Relaxed point defects in Ti5Si3 (P63/mcm)

Each is one defect in a periodic cell, named by the atoms that it adds and removes. Nearby atoms may have rearranged, and its site needn't be the most stable one. Unless it was free, the lattice is the bulk crystal's, which may come from another functional.

One interstitial H atom (HSi24Ti40), relaxed in PBEsol with the lattice free:
65
Lattice="-3.7019 6.4119 -5.0677 -11.1038 -6.4108 0 14.8039 25.6454 0" pbc="T T T"
Ti -11.094 2.149 -5.064
Ti -7.392 4.287 -5.064
Ti -7.392 8.564 -5.064
Ti -3.695 10.698 -5.064
H 0.009 12.837 -5.064
Ti -3.694 14.976 -5.064
Ti 0.008 17.113 -5.064
Ti 0.007 21.385 -5.064
Ti 3.71 23.523 -5.064
Ti -8.318 1.615 -3.798
Si -9.641 3.907 -3.795
Ti -4.616 4.826 -3.798
Ti -9.235 6.426 -3.802
Si -6.596 6.425 -3.8
Ti -1.845 6.426 -3.798
Ti -4.616 8.026 -3.798
Si -2.24 8.94 -3.8
Si -5.941 10.321 -3.794
Ti -0.921 11.226 -3.802
Si -2.901 12.837 -3.795
Ti -0.92 14.446 -3.802
Si 1.464 15.357 -3.795
Si -2.242 16.735 -3.801
Ti 2.786 17.649 -3.797
Si 0.803 19.249 -3.794
Ti 5.557 19.249 -3.797
Ti 2.786 20.848 -3.799
Si 5.162 21.765 -3.794
Si 1.461 23.143 -3.796
Ti 6.487 24.058 -3.799
Si 4.505 25.659 -3.796
Ti 9.259 25.659 -3.799
Si 8.863 28.175 -3.796
Ti -11.093 -2.12 -2.529
Ti -3.695 2.152 -2.529
Ti -7.393 4.289 -2.53
Ti 0.009 8.562 -2.53
Ti -3.689 10.699 -2.531
Ti 3.709 14.971 -2.531
Ti 0.003 17.108 -2.53
Ti 7.416 21.388 -2.53
Si -8.848 -2.506 -1.266
Ti -6.464 -1.595 -1.259
Si -4.483 0.014 -1.266
Ti -6.463 1.624 -1.258
Si -1.443 2.53 -1.267
Si -5.144 3.911 -1.261
Ti -2.768 4.824 -1.263
Si -0.789 6.425 -1.261
Ti 1.851 6.425 -1.258
Ti -2.768 8.025 -1.262
Si 2.256 8.944 -1.266
Si -1.444 10.321 -1.265
Ti 0.933 11.235 -1.263
Si 2.914 12.837 -1.265
Ti 5.565 12.836 -1.262
Ti 0.933 14.437 -1.261
Si 5.958 15.353 -1.265
Si 2.257 16.731 -1.267
Ti 4.634 17.648 -1.261
Ti 1.863 19.247 -1.264
Si 6.616 19.247 -1.267
Ti 9.264 19.248 -1.261
Ti 4.634 20.847 -1.264
Si 9.662 21.761 -1.26
